Relaxed structures from a DFT study of P substituting for Al at the coincidence interface of NiAl(110) with Ta-terminated WC-type TaN(0001)

They can include metastable forms and reference structures, such as a clean host or a free molecule. Learned potentials proposed many of the starting structures, and made any amorphous part.

A periodic cell (Al77N60Ni78PTa80), relaxed in r2SCAN with the first 66 atoms held:
296
Lattice="-8.5906 8.0993 0 -5.7271 -12.149 0 -0.0582 0.4346 23.472" pbc="T T T"
Ni -6.718 -8.091 0.208
Ni -8.602 -3.862 0.227
Ni -9.191 -7.837 0.317
Ni -6.102 -4.305 0.259
Ni -3.56 -4.176 0.258
Ni -12.082 -3.805 0.308
Ni -11.728 -0.152 0.332
Ni -0.564 -0.095 0.284
Ni -8.913 0.208 0.302
Ni -9.167 4.173 0.252
Ni -5.968 4.305 0.345
Al -4.942 -9.923 0.364
Al -4.818 -6.424 0.356
Al -10.448 -5.653 0.384
Al -2.179 -2.166 0.442
Al -10.343 -2.115 0.378
Al -7.555 -1.764 0.414
Al -1.997 1.885 0.4
Al -10.459 2.085 0.374
Al -7.443 2.376 0.408
Al -7.668 6.096 0.378
Al -4.993 -2.033 0.492
Ni -3.462 -0.178 0.512
Ni -6.156 0.343 0.475
Al -4.598 2.141 0.517
Al -7.687 -6.005 0.758
N -4.347 -6.405 20.047
N -5.057 -9.253 20.054
N -7.192 -7.238 20.104
N -9.377 -5.212 20.108
N -6.496 -4.389 20.088
N -3.619 -3.574 20.053
N -11.529 -3.186 20.069
N -8.662 -2.391 20.101
N -5.774 -1.571 20.094
N -2.891 -0.736 20.09
N -10.801 -0.348 20.075
N -7.946 0.446 20.101
N -5.075 1.257 20.11
N -2.199 2.089 20.079
N -10.095 2.502 20.054
N -7.24 3.281 20.074
N -4.354 4.089 20.077
N -9.35 5.323 20.077
N -6.504 6.116 20.08
N -8.64 8.171 20.066
Ta -6.258 -10.439 21.516
Ta -8.389 -8.433 21.543
Ta -5.473 -7.631 21.539
Ta -10.57 -6.49 21.504
Ta -4.807 -4.744 21.475
Ta -12.706 -4.4 21.525
Ta -6.971 -2.798 21.55
Ta -4.045 -1.955 21.532
Ta -12.017 -1.556 21.528
Ta -1.183 -1.141 21.531
Ta -9.159 -0.771 21.541
Ta -11.3 1.288 21.519
Ta -8.502 2.066 21.524
Ta -5.632 2.887 21.543
Ta -10.563 4.123 21.522
Ta -7.689 4.861 21.549
Ta -7.681 -5.612 21.599
Ta -9.924 -3.611 21.555
Ta -6.274 0.002 21.598
Ta -3.388 0.92 21.597
Ni -3.386 -6.085 2.35
Ni -11.932 -1.954 2.337
Ni -6.312 -10.087 2.402
Al -4.822 -8.096 2.393
Ni -11.889 -5.916 2.375
Al -13.416 -3.969 2.355
Al -4.809 -4.025 2.416
Al -1.974 -4.02 2.377
Al -10.446 -3.903 2.399
Ni -8.963 -1.901 2.425
Al -1.961 0.012 2.428
Al -10.436 0.078 2.376
Ni -9.023 2.144 2.377
Al -7.605 4.199 2.376
Ni -9.129 6.13 2.386
Al -7.702 -8.042 2.477
Ni -6.167 -6.045 2.542
Al -7.579 -3.939 2.464
Ni -3.462 -1.983 2.517
Ni -6.218 -1.895 2.54
Al -4.802 0.1 2.523
Al -7.605 0.159 2.455
Ni -3.34 2.084 2.527
Ni -6.145 2.168 2.491
Al -4.753 4.182 2.452
Ni -9.127 -5.958 2.584
Al -4.803 -10.015 4.376
Ni -11.949 -3.904 4.372
Ni -3.375 -3.915 4.434
Al -10.485 -1.911 4.394
Ni -11.917 0.094 4.39
Ni -0.503 0.086 4.42
Al -10.504 2.142 4.395
Ni -9.069 4.178 4.372
Ni -6.188 4.15 4.438
Al -7.629 6.192 4.403
Al -7.658 -10.017 4.483
Ni -9.103 -7.971 4.527
Ni -6.236 -7.982 4.458
Al -7.652 -5.962 4.532
Al -4.756 -5.974 4.468
Al -10.541 -5.943 4.52
Ni -6.211 -3.968 4.499
Ni -9.055 -3.946 4.465
Al -7.631 -1.91 4.509
Al -4.816 -1.905 4.55
Al -1.926 -1.925 4.455
Ni -9.051 0.123 4.472
Ni -3.362 0.094 4.517
Al -4.777 2.141 4.541
Al -7.636 2.159 4.465
Ni -6.224 0.138 4.551
Ni -6.221 -9.945 6.424
Al -4.775 -7.935 6.418
Ni -3.34 -5.899 6.438
Al -13.383 -3.895 6.404
Al -1.904 -3.888 6.429
Ni -11.951 -1.873 6.363
Ni -9.079 -1.904 6.446
Al -10.488 0.156 6.446
Ni -9.082 2.205 6.437
Al -7.599 4.184 6.425
Ni -9.032 6.214 6.446
Al -7.646 -7.931 6.53
Ni -11.963 -5.905 6.518
Ni -6.204 -5.923 6.536
Al -10.527 -3.922 6.452
Al -7.659 -3.908 6.547
Al -4.806 -3.878 6.494
Ni -3.333 -1.873 6.515
Al -1.903 0.152 6.475
Ni -3.329 2.185 6.534
Ni -9.108 -5.939 6.581
Ni -6.257 -1.85 6.59
Al -7.697 0.141 6.579
Al -4.771 0.146 6.569
Ni -6.228 2.124 6.566
Al -4.804 4.185 6.56
Al -4.832 -9.912 8.385
Ni -12.041 -3.861 8.436
Ni -3.373 -3.816 8.432
Al -10.52 -1.933 8.356
Ni -11.944 0.157 8.358
Ni -0.468 0.193 8.432
Al -10.552 2.218 8.435
Ni -8.975 4.212 8.361
Ni -6.132 -7.828 8.507
Al -4.734 -5.834 8.512
Al -1.831 -1.828 8.495
Al -7.732 2.083 8.546
Al -7.641 6.223 8.548
Al -7.578 -9.879 8.561
Ni -9.054 -7.91 8.591
Al -10.591 -5.954 8.591
Al -7.646 -5.845 8.588
Ni -9.162 -3.91 8.563
Ni -6.199 -3.818 8.6
Al -7.72 -1.855 8.58
Al -4.741 -1.8 8.557
Ni -6.219 0.146 8.615
Ni -3.225 0.2 8.556
Al -4.72 2.162 8.585
Ni -6.271 4.104 8.597
Ni -9.331 0.129 8.759
Ni -11.931 -1.797 10.19
Al -10.413 4.225 10.202
Al -4.491 -7.734 10.476
Al -10.842 -3.972 10.526
Al -13.506 -3.745 10.484
Ni -6.048 -9.575 10.573
Al -7.5 -7.627 10.565
Ni -5.985 -5.715 10.61
Ni -3.475 -5.516 10.621
Al -7.749 -3.958 10.585
Al -4.76 -3.502 10.592
Ni -9.209 -1.987 10.608
Al -4.646 -0.032 10.583
Al -7.777 0.297 10.6
Al -1.792 0.336 10.559
Ni -6.016 1.96 10.608
Al -7.704 3.772 10.586
Al -4.763 4.177 10.588
Ni -9.317 -5.821 10.721
Ni -2.879 -1.768 10.726
Ni -6.417 -1.716 10.651
Ni -9.698 1.924 10.735
Ni -3.188 2.297 10.666
Ni -8.91 6.004 10.699
Ni -6.399 6.071 10.711
P -10.541 -0.185 10.811
Ta -11.998 -1.601 12.76
Ta -11.256 1.25 12.849
Ta -10.554 4.081 12.822
Ta -6.291 -10.533 12.856
Ta -8.488 -8.473 12.912
Ta -5.644 -7.679 12.882
Ta -10.551 -6.416 12.92
Ta -7.677 -5.673 12.874
Ta -4.828 -4.892 12.905
Ta -12.646 -4.436 12.907
Ta -9.756 -3.598 12.916
Ta -6.963 -2.779 12.904
Ta -4.184 -1.987 12.884
Ta -1.256 -1.19 12.89
Ta -9.099 -0.739 12.914
Ta -6.279 0.064 12.905
Ta -3.425 0.844 12.895
Ta -8.337 2.093 12.883
Ta -5.558 2.904 12.908
Ta -7.672 4.961 12.956
N -5.073 -9.292 14.305
N -4.353 -6.456 14.336
N -6.497 -4.422 14.344
N -3.649 -3.604 14.315
N -11.482 -3.191 14.33
N -2.932 -0.776 14.34
N -10.792 -0.37 14.312
N -2.219 2.059 14.344
N -10.06 2.462 14.309
N -9.362 5.318 14.342
N -8.645 8.133 14.341
N -7.235 -7.256 14.36
N -9.341 -5.223 14.361
N -8.63 -2.368 14.365
N -5.795 -1.572 14.364
N -7.915 0.463 14.37
N -5.067 1.266 14.36
N -7.207 3.303 14.379
N -4.36 4.107 14.384
N -6.478 6.126 14.383
Ta -11.985 -1.575 15.734
Ta -11.27 1.257 15.746
Ta -10.557 4.095 15.74
Ta -6.259 -10.487 15.755
Ta -8.409 -8.46 15.782
Ta -5.542 -7.657 15.755
Ta -10.55 -6.426 15.793
Ta -7.689 -5.623 15.779
Ta -4.827 -4.817 15.762
Ta -12.699 -4.399 15.771
Ta -9.833 -3.59 15.776
Ta -6.974 -2.788 15.782
Ta -4.114 -1.979 15.767
Ta -1.254 -1.167 15.766
Ta -9.122 -0.758 15.778
Ta -6.26 0.051 15.787
Ta -3.399 0.855 15.778
Ta -8.408 2.079 15.773
Ta -5.545 2.886 15.79
Ta -7.693 4.912 15.79
N -5.062 -9.267 17.194
N -7.213 -7.239 17.219
N -4.349 -6.435 17.195
N -9.355 -5.213 17.227
N -6.502 -4.408 17.218
N -3.631 -3.592 17.198
N -11.507 -3.185 17.207
N -8.645 -2.379 17.225
N -5.782 -1.57 17.224
N -2.919 -0.757 17.216
N -10.796 -0.357 17.198
N -7.93 0.453 17.224
N -5.065 1.261 17.231
N -2.203 2.072 17.215
N -10.081 2.481 17.195
N -7.216 3.286 17.225
N -4.351 4.093 17.229
N -9.367 5.315 17.207
N -6.498 6.127 17.222
N -8.645 8.152 17.205
Ta -6.258 -10.47 18.643
Ta -5.543 -7.635 18.645
Ta -4.828 -4.801 18.635
Ta -11.988 -1.564 18.64
Ta -11.273 1.272 18.637
Ta -10.555 4.11 18.636
Ta -8.406 -8.451 18.664
Ta -10.555 -6.431 18.662
Ta -7.691 -5.617 18.682
Ta -12.703 -4.401 18.65
Ta -9.841 -3.594 18.666
Ta -6.98 -2.782 18.669
Ta -4.109 -1.962 18.657
Ta -1.246 -1.154 18.654
Ta -9.127 -0.762 18.663
Ta -6.261 0.048 18.68
Ta -3.396 0.865 18.675
Ta -8.414 2.072 18.656
Ta -5.547 2.877 18.671
Ta -7.695 4.912 18.66

A periodic cell (Al77N60Ni78PTa80), relaxed in r2SCAN with the first 66 atoms held:
296
Lattice="-8.5906 8.0993 0 -5.7271 -12.149 0 -0.0582 0.4346 23.472" pbc="T T T"
Ni -6.718 -8.091 0.208
Ni -8.602 -3.862 0.227
Ni -9.191 -7.837 0.317
Ni -6.102 -4.305 0.259
Ni -3.56 -4.176 0.258
Ni -12.082 -3.805 0.308
Ni -11.728 -0.152 0.332
Ni -0.564 -0.095 0.284
Ni -8.913 0.208 0.302
Ni -9.167 4.173 0.252
Ni -5.968 4.305 0.345
Al -4.942 -9.923 0.364
Al -4.818 -6.424 0.356
Al -10.448 -5.653 0.384
Al -2.179 -2.166 0.442
Al -10.343 -2.115 0.378
Al -7.555 -1.764 0.414
Al -1.997 1.885 0.4
Al -10.459 2.085 0.374
Al -7.443 2.376 0.408
Al -7.668 6.096 0.378
Al -4.993 -2.033 0.492
Ni -3.462 -0.178 0.512
Ni -6.156 0.343 0.475
Al -4.598 2.141 0.517
Al -7.687 -6.005 0.758
N -4.347 -6.405 20.047
N -5.057 -9.253 20.054
N -7.192 -7.238 20.104
N -9.377 -5.212 20.108
N -6.496 -4.389 20.088
N -3.619 -3.574 20.053
N -11.529 -3.186 20.069
N -8.662 -2.391 20.101
N -5.774 -1.571 20.094
N -2.891 -0.736 20.09
N -10.801 -0.348 20.075
N -7.946 0.446 20.101
N -5.075 1.257 20.11
N -2.199 2.089 20.079
N -10.095 2.502 20.054
N -7.24 3.281 20.074
N -4.354 4.089 20.077
N -9.35 5.323 20.077
N -6.504 6.116 20.08
N -8.64 8.171 20.066
Ta -6.258 -10.439 21.516
Ta -8.389 -8.433 21.543
Ta -5.473 -7.631 21.539
Ta -10.57 -6.49 21.504
Ta -4.807 -4.744 21.475
Ta -12.706 -4.4 21.525
Ta -6.971 -2.798 21.55
Ta -4.045 -1.955 21.532
Ta -12.017 -1.556 21.528
Ta -1.183 -1.141 21.531
Ta -9.159 -0.771 21.541
Ta -11.3 1.288 21.519
Ta -8.502 2.066 21.524
Ta -5.632 2.887 21.543
Ta -10.563 4.123 21.522
Ta -7.689 4.861 21.549
Ta -7.681 -5.612 21.599
Ta -9.924 -3.611 21.555
Ta -6.274 0.002 21.598
Ta -3.388 0.92 21.597
Ni -3.37 -6.106 2.347
Ni -11.922 -1.975 2.34
Ni -6.293 -10.112 2.412
Al -4.805 -8.117 2.393
Ni -11.876 -5.938 2.376
Al -13.404 -3.993 2.365
Al -4.795 -4.047 2.417
Al -1.961 -4.041 2.375
Al -10.433 -3.923 2.4
Ni -8.95 -1.927 2.434
Al -1.943 -0.01 2.443
Al -10.424 0.052 2.371
Ni -9.008 2.126 2.377
Al -7.59 4.18 2.376
Ni -9.117 6.111 2.386
Al -7.686 -8.07 2.473
Ni -6.153 -6.068 2.533
Al -7.567 -3.962 2.465
Ni -3.445 -2.007 2.519
Al -7.592 0.133 2.453
Al -4.787 0.073 2.531
Ni -6.135 2.145 2.499
Ni -3.324 2.052 2.529
Al -4.741 4.152 2.456
Ni -9.118 -5.988 2.579
Ni -6.207 -1.923 2.551
Ni -6.201 -8.024 4.446
Ni -11.925 -3.962 4.384
Ni -3.347 -3.968 4.437
Al -13.357 -1.966 4.393
Al -10.464 -1.962 4.404
Ni -11.894 0.036 4.384
Al -10.484 2.087 4.392
Ni -9.048 4.111 4.364
Al -7.612 6.138 4.403
Al -7.621 -10.072 4.496
Ni -9.071 -8.029 4.523
Al -10.512 -6.001 4.51
Al -7.627 -6.014 4.521
Al -4.732 -6.025 4.465
Ni -9.036 -3.992 4.468
Ni -6.193 -4.01 4.495
Al -7.624 -1.962 4.528
Al -1.896 -1.974 4.462
Ni -3.328 0.045 4.543
Ni -0.467 0.04 4.46
Ni -9.036 0.071 4.456
Ni -6.206 0.081 4.549
Al -7.617 2.104 4.471
Al -4.752 2.084 4.544
Ni -6.172 4.105 4.452
Al -4.789 -1.956 4.553
Ni -6.146 -10.023 6.437
Al -4.718 -8.017 6.424
Ni -3.309 -5.962 6.44
Ni -11.894 -1.976 6.402
Al -10.487 0.068 6.433
Al -10.459 4.129 6.426
Al -7.58 4.09 6.442
Ni -8.995 6.121 6.45
Al -7.602 -8.029 6.513
Ni -11.925 -6.003 6.482
Ni -6.176 -6.014 6.521
Al -13.354 -3.985 6.457
Al -10.477 -4.005 6.452
Al -7.633 -3.992 6.543
Al -4.78 -3.956 6.484
Ni -9.084 -1.974 6.508
Ni -3.287 -1.941 6.522
Al -7.655 0.052 6.546
Al -1.824 0.076 6.533
Ni -9.066 2.091 6.453
Ni -3.291 2.081 6.54
Ni -9.065 -6.035 6.564
Ni -6.226 -1.947 6.587
Al -4.752 0.059 6.571
Ni -6.196 2.044 6.566
Al -4.769 4.085 6.551
Ni -11.91 -4.034 8.379
Ni -3.345 -3.92 8.41
Al -13.261 -1.926 8.417
Ni -11.876 0.112 8.428
Ni -8.972 4.112 8.381
Al -7.542 -10.024 8.515
Ni -6.08 -8.004 8.48
Al -4.726 -5.948 8.497
Al -10.527 -2.034 8.528
Al -1.789 -1.912 8.479
Ni -9.17 0.015 8.537
Ni -3.221 0.082 8.545
Al -10.511 2.105 8.465
Al -7.554 6.077 8.534
Ni -8.996 -8.047 8.566
Al -10.53 -6.121 8.557
Al -7.59 -5.982 8.578
Ni -9.127 -4.042 8.557
Ni -6.164 -3.931 8.58
Al -7.691 -1.982 8.593
Al -4.722 -1.898 8.565
Ni -6.235 0.048 8.615
Al -7.693 2.008 8.551
Al -4.697 2.048 8.587
Ni -6.227 3.972 8.609
Ni -0.276 0.065 8.732
Al -10.433 4.153 10.205
Ni -6.03 -9.844 10.427
Al -4.565 -7.962 10.472
Al -10.713 -4.353 10.486
Ni -12.021 -2.441 10.514
Al -7.395 -7.84 10.551
Ni -5.978 -5.847 10.598
Ni -3.443 -5.766 10.591
Al -7.661 -4.039 10.573
Al -4.706 -3.642 10.568
Ni -6.366 -1.793 10.647
Al -10.599 -0.188 10.554
Al -4.664 -0.094 10.582
Al -7.826 0.188 10.589
Al -1.929 0.24 10.574
Ni -6.023 1.879 10.615
Al -7.705 3.705 10.592
Al -4.679 4.067 10.572
Ni -8.911 6.041 10.633
Ni -9.062 -6.046 10.689
Ni -9.16 -2.141 10.671
Ni -2.922 -1.882 10.668
Ni -3.161 2.225 10.662
Ni -6.365 5.763 10.73
P -13.858 -3.833 10.85
Ni -9.599 2 10.755
Ta -12.643 -4.393 12.836
Ta -12.011 -1.508 12.841
Ta -10.577 4.112 12.825
Ta -6.349 -10.496 12.854
Ta -8.522 -8.442 12.911
Ta -5.643 -7.655 12.895
Ta -10.562 -6.406 12.888
Ta -7.689 -5.667 12.888
Ta -4.865 -4.875 12.921
Ta -9.8 -3.554 12.879
Ta -6.996 -2.778 12.904
Ta -4.2 -1.997 12.864
Ta -1.279 -1.182 12.886
Ta -9.129 -0.72 12.906
Ta -6.29 0.065 12.9
Ta -3.457 0.863 12.901
Ta -11.276 1.274 12.863
Ta -8.351 2.088 12.884
Ta -5.593 2.92 12.898
Ta -7.7 4.967 12.951
N -5.095 -9.271 14.33
N -4.369 -6.443 14.349
N -9.359 -5.201 14.343
N -3.667 -3.594 14.317
N -11.508 -3.164 14.317
N -2.951 -0.766 14.331
N -10.805 -0.344 14.337
N -2.245 2.075 14.345
N -10.075 2.479 14.314
N -9.38 5.331 14.343
N -8.661 8.159 14.313
N -7.253 -7.244 14.366
N -6.518 -4.411 14.354
N -8.655 -2.361 14.353
N -5.811 -1.567 14.356
N -7.929 0.466 14.368
N -5.09 1.279 14.359
N -7.226 3.319 14.375
N -4.383 4.127 14.373
N -6.498 6.144 14.356
Ta -12.001 -1.562 15.747
Ta -10.569 4.107 15.741
Ta -6.276 -10.475 15.755
Ta -8.427 -8.449 15.782
Ta -5.561 -7.646 15.766
Ta -10.567 -6.41 15.779
Ta -7.707 -5.611 15.78
Ta -4.841 -4.807 15.767
Ta -12.713 -4.386 15.753
Ta -9.85 -3.581 15.766
Ta -6.988 -2.78 15.781
Ta -4.127 -1.971 15.763
Ta -1.266 -1.154 15.76
Ta -9.134 -0.749 15.776
Ta -6.273 0.058 15.784
Ta -3.414 0.864 15.777
Ta -11.282 1.271 15.754
Ta -8.42 2.088 15.773
Ta -5.559 2.898 15.785
Ta -7.706 4.927 15.783
N -5.075 -9.26 17.2
N -7.226 -7.231 17.222
N -4.36 -6.426 17.2
N -9.368 -5.205 17.222
N -6.513 -4.401 17.22
N -3.64 -3.584 17.198
N -11.518 -3.18 17.202
N -8.655 -2.374 17.221
N -5.791 -1.564 17.222
N -2.928 -0.75 17.213
N -10.803 -0.349 17.204
N -7.938 0.459 17.222
N -5.075 1.269 17.228
N -2.214 2.079 17.215
N -10.088 2.49 17.197
N -7.225 3.295 17.222
N -4.363 4.103 17.223
N -9.375 5.324 17.205
N -6.507 6.138 17.212
N -8.654 8.159 17.197
Ta -6.264 -10.467 18.644
Ta -5.549 -7.631 18.648
Ta -4.834 -4.796 18.637
Ta -12.708 -4.397 18.645
Ta -11.993 -1.561 18.643
Ta -11.277 1.276 18.64
Ta -10.559 4.115 18.636
Ta -8.413 -8.447 18.664
Ta -10.562 -6.426 18.657
Ta -7.698 -5.613 18.682
Ta -9.847 -3.591 18.663
Ta -6.985 -2.778 18.668
Ta -4.114 -1.958 18.656
Ta -1.251 -1.15 18.652
Ta -9.131 -0.758 18.663
Ta -6.265 0.052 18.679
Ta -3.401 0.869 18.674
Ta -8.418 2.077 18.655
Ta -5.553 2.881 18.669
Ta -7.699 4.917 18.657

A periodic cell (Al77N60Ni78PTa80), relaxed in r2SCAN with the first 66 atoms held:
296
Lattice="-8.5906 8.0993 0 -5.7271 -12.149 0 -0.0582 0.4346 23.472" pbc="T T T"
Ni -6.718 -8.091 0.208
Ni -8.602 -3.862 0.227
Ni -9.191 -7.837 0.317
Ni -6.102 -4.305 0.259
Ni -3.56 -4.176 0.258
Ni -12.082 -3.805 0.308
Ni -11.728 -0.152 0.332
Ni -0.564 -0.095 0.284
Ni -8.913 0.208 0.302
Ni -9.167 4.173 0.252
Ni -5.968 4.305 0.345
Al -4.942 -9.923 0.364
Al -4.818 -6.424 0.356
Al -10.448 -5.653 0.384
Al -2.179 -2.166 0.442
Al -10.343 -2.115 0.378
Al -7.555 -1.764 0.414
Al -1.997 1.885 0.4
Al -10.459 2.085 0.374
Al -7.443 2.376 0.408
Al -7.668 6.096 0.378
Al -4.993 -2.033 0.492
Ni -3.462 -0.178 0.512
Ni -6.156 0.343 0.475
Al -4.598 2.141 0.517
Al -7.687 -6.005 0.758
N -4.347 -6.405 20.047
N -5.057 -9.253 20.054
N -7.192 -7.238 20.104
N -9.377 -5.212 20.108
N -6.496 -4.389 20.088
N -3.619 -3.574 20.053
N -11.529 -3.186 20.069
N -8.662 -2.391 20.101
N -5.774 -1.571 20.094
N -2.891 -0.736 20.09
N -10.801 -0.348 20.075
N -7.946 0.446 20.101
N -5.075 1.257 20.11
N -2.199 2.089 20.079
N -10.095 2.502 20.054
N -7.24 3.281 20.074
N -4.354 4.089 20.077
N -9.35 5.323 20.077
N -6.504 6.116 20.08
N -8.64 8.171 20.066
Ta -6.258 -10.439 21.516
Ta -8.389 -8.433 21.543
Ta -5.473 -7.631 21.539
Ta -10.57 -6.49 21.504
Ta -4.807 -4.744 21.475
Ta -12.706 -4.4 21.525
Ta -6.971 -2.798 21.55
Ta -4.045 -1.955 21.532
Ta -12.017 -1.556 21.528
Ta -1.183 -1.141 21.531
Ta -9.159 -0.771 21.541
Ta -11.3 1.288 21.519
Ta -8.502 2.066 21.524
Ta -5.632 2.887 21.543
Ta -10.563 4.123 21.522
Ta -7.689 4.861 21.549
Ta -7.681 -5.612 21.599
Ta -9.924 -3.611 21.555
Ta -6.274 0.002 21.598
Ta -3.388 0.92 21.597
Ni -3.387 -6.092 2.349
Ni -11.935 -1.966 2.346
Ni -6.317 -10.1 2.413
Al -4.829 -8.107 2.397
Ni -11.897 -5.928 2.375
Al -13.419 -3.977 2.358
Al -4.818 -4.043 2.413
Al -1.972 -4.031 2.379
Al -10.456 -3.915 2.404
Ni -8.973 -1.917 2.428
Al -1.969 0 2.43
Al -10.443 0.066 2.374
Ni -9.023 2.133 2.38
Al -7.612 4.188 2.389
Ni -9.13 6.124 2.383
Al -7.716 -8.06 2.479
Ni -6.18 -6.063 2.546
Al -7.599 -3.959 2.468
Ni -3.468 -2.002 2.512
Ni -6.235 -1.921 2.541
Al -7.614 0.142 2.453
Al -4.815 0.08 2.519
Ni -3.354 2.063 2.533
Ni -6.163 2.152 2.501
Al -4.774 4.163 2.467
Ni -9.145 -5.981 2.579
Al -4.799 -10.036 4.393
Ni -11.954 -3.927 4.385
Ni -3.377 -3.946 4.427
Al -10.494 -1.937 4.414
Al -1.938 -1.948 4.45
Ni -11.919 0.071 4.388
Ni -0.516 0.078 4.412
Al -10.508 2.115 4.399
Ni -9.078 4.149 4.395
Al -7.652 6.17 4.406
Al -7.675 -10.041 4.493
Ni -9.13 -8.004 4.537
Ni -6.24 -8.016 4.467
Al -10.556 -5.973 4.518
Al -7.674 -5.998 4.53
Al -4.763 -6.009 4.465
Ni -9.077 -3.975 4.481
Ni -6.236 -4.005 4.482
Al -7.657 -1.945 4.525
Al -4.831 -1.94 4.538
Ni -9.065 0.093 4.457
Ni -6.243 0.098 4.54
Ni -3.388 0.069 4.517
Al -7.656 2.132 4.484
Al -4.805 2.114 4.545
Ni -6.222 4.13 4.494
Ni -6.219 -9.987 6.435
Al -4.762 -7.987 6.427
Ni -3.349 -5.931 6.433
Al -13.403 -3.932 6.403
Ni -11.942 -1.928 6.416
Al -10.519 0.101 6.438
Al -10.499 4.165 6.44
Ni -9.073 6.181 6.444
Al -7.666 -7.981 6.515
Ni -6.221 -5.984 6.521
Ni -11.993 -5.935 6.483
Al -10.537 -3.963 6.478
Al -7.679 -3.958 6.545
Al -4.84 -3.933 6.452
Ni -9.114 -1.944 6.512
Ni -3.354 -1.918 6.502
Al -7.687 0.088 6.542
Al -1.937 0.118 6.463
Ni -9.105 2.139 6.48
Ni -3.385 2.152 6.54
Al -7.647 4.144 6.508
Ni -9.134 -5.993 6.591
Ni -6.258 -1.908 6.58
Al -4.802 0.105 6.569
Ni -6.25 2.098 6.573
Al -4.854 4.147 6.599
Ni -3.438 -3.907 8.345
Ni -12.052 -3.985 8.435
Al -13.38 -1.903 8.434
Ni -11.929 0.072 8.428
Ni -0.508 0.191 8.402
Al -7.625 -9.934 8.518
Ni -6.146 -7.934 8.468
Al -4.762 -5.929 8.5
Al -10.561 -1.992 8.515
Al -1.872 -1.867 8.496
Ni -9.189 0.049 8.538
Ni -3.274 0.165 8.546
Al -10.589 2.105 8.471
Ni -9.071 4.11 8.479
Al -7.708 6.162 8.497
Ni -9.042 -7.959 8.583
Al -10.625 -6.055 8.579
Al -7.635 -5.914 8.581
Ni -9.171 -3.99 8.572
Ni -6.194 -3.887 8.564
Al -7.711 -1.939 8.593
Al -4.753 -1.84 8.574
Ni -6.261 0.12 8.625
Al -7.765 2.042 8.561
Al -4.773 2.144 8.603
Ni -6.432 4.036 8.853
Al -2.102 -3.895 10.2
Ni -12.041 -2.184 10.447
Ni -6.137 -9.761 10.478
Al -4.597 -7.951 10.451
Al -7.455 -7.739 10.55
Al -10.799 -4.188 10.514
Al -13.613 -4.045 10.454
Al -1.854 0.321 10.541
Ni -5.995 -5.806 10.6
Ni -3.465 -5.789 10.641
Al -7.691 -3.988 10.572
Al -4.779 -3.612 10.561
Ni -6.353 -1.749 10.645
Al -10.585 -0.047 10.552
Al -4.684 0.027 10.579
Al -7.838 0.17 10.59
Ni -6.181 2.01 10.602
Ni -3.225 2.27 10.65
Al -4.703 4.166 10.605
Ni -9.159 -5.914 10.691
Ni -9.193 -2.082 10.664
Ni -2.925 -1.743 10.738
Ni -9.525 2.217 10.679
P -7.753 3.684 10.728
Ni -8.979 5.73 10.681
Ni -6.455 5.988 10.681
Ta -6.253 -10.535 12.829
Ta -11.967 -1.507 12.823
Ta -10.547 4.102 12.837
Ta -8.475 -8.47 12.912
Ta -5.618 -7.642 12.886
Ta -10.546 -6.414 12.902
Ta -7.672 -5.667 12.879
Ta -4.834 -4.866 12.92
Ta -12.622 -4.4 12.888
Ta -9.761 -3.571 12.891
Ta -6.964 -2.777 12.902
Ta -4.182 -1.991 12.868
Ta -1.216 -1.191 12.863
Ta -9.113 -0.725 12.917
Ta -6.272 0.065 12.898
Ta -3.401 0.837 12.898
Ta -11.232 1.29 12.881
Ta -8.323 2.078 12.873
Ta -5.515 2.877 12.91
Ta -7.658 4.945 12.908
N -5.063 -9.274 14.317
N -4.343 -6.442 14.346
N -9.335 -5.211 14.347
N -3.638 -3.593 14.319
N -11.471 -3.169 14.328
N -2.916 -0.777 14.326
N -10.778 -0.343 14.344
N -2.202 2.06 14.336
N -10.044 2.48 14.321
N -9.341 5.323 14.329
N -8.624 8.142 14.327
N -7.226 -7.251 14.36
N -6.494 -4.414 14.35
N -8.63 -2.362 14.36
N -5.789 -1.568 14.359
N -7.911 0.464 14.368
N -5.05 1.263 14.362
N -7.193 3.302 14.36
N -4.35 4.113 14.373
N -6.471 6.133 14.357
Ta -6.249 -10.481 15.749
Ta -11.978 -1.565 15.747
Ta -10.545 4.105 15.741
Ta -8.401 -8.457 15.779
Ta -5.539 -7.65 15.76
Ta -10.544 -6.421 15.781
Ta -7.687 -5.617 15.778
Ta -4.822 -4.809 15.766
Ta -12.69 -4.394 15.76
Ta -9.828 -3.585 15.771
Ta -6.969 -2.782 15.781
Ta -4.105 -1.974 15.762
Ta -1.24 -1.163 15.755
Ta -9.115 -0.75 15.781
Ta -6.252 0.055 15.784
Ta -3.387 0.856 15.775
Ta -11.263 1.271 15.759
Ta -8.397 2.085 15.771
Ta -5.535 2.889 15.785
Ta -7.682 4.917 15.775
N -5.06 -9.262 17.196
N -7.21 -7.235 17.219
N -4.347 -6.428 17.2
N -9.352 -5.21 17.223
N -6.499 -4.404 17.219
N -3.625 -3.586 17.198
N -11.502 -3.183 17.205
N -8.641 -2.376 17.223
N -5.776 -1.566 17.222
N -2.911 -0.755 17.212
N -10.789 -0.351 17.207
N -7.923 0.458 17.223
N -5.059 1.263 17.228
N -2.196 2.074 17.212
N -10.072 2.489 17.198
N -7.209 3.291 17.219
N -4.346 4.097 17.224
N -9.357 5.321 17.202
N -6.492 6.13 17.214
N -8.638 8.155 17.199
Ta -6.255 -10.469 18.642
Ta -5.541 -7.632 18.647
Ta -4.826 -4.797 18.637
Ta -12.7 -4.4 18.646
Ta -11.985 -1.562 18.643
Ta -11.27 1.275 18.641
Ta -10.551 4.114 18.636
Ta -8.404 -8.45 18.663
Ta -10.553 -6.429 18.658
Ta -7.69 -5.615 18.681
Ta -9.839 -3.593 18.664
Ta -6.977 -2.779 18.668
Ta -4.105 -1.959 18.655
Ta -1.242 -1.152 18.65
Ta -9.124 -0.759 18.664
Ta -6.257 0.05 18.679
Ta -3.392 0.866 18.673
Ta -8.41 2.075 18.655
Ta -5.544 2.879 18.669
Ta -7.691 4.914 18.655
